Relaxed surfaces of SrCN2 (R-3m)

Miller indices refer to the conventional cell with roughly a = 3.9 Å, c = 15.0 Å. A slab's termination, or an adsorbate's site, needn't be the most stable one. Unless it was free, the lattice is the bulk crystal's, which may come from another functional.

A (01-12) slab (5 C, 10 N and 5 Sr atoms), relaxed in r2SCAN:
20
Lattice="3.9724 0 0 0 5.53 0 0 0 28.9417" pbc="T T F"
N 0 0.237 7.938
C 0 1.404 8.295
Sr 1.986 4.23 8.324
N 0 2.585 8.67
N 1.986 4.299 10.889
Sr 0 2.656 11.329
C 1.986 5.429 11.373
N 1.986 1.029 11.854
N 0 2.896 13.959
Sr 1.986 1.25 14.471
C 0 4.015 14.471
N 0 5.134 14.983
N 1.986 1.471 17.088
C 1.986 2.601 17.569
Sr 0 5.373 17.612
N 1.986 3.731 18.053
N 0 5.445 20.272
C 0 1.095 20.647
Sr 1.986 3.8 20.618
N 0 2.263 21.004
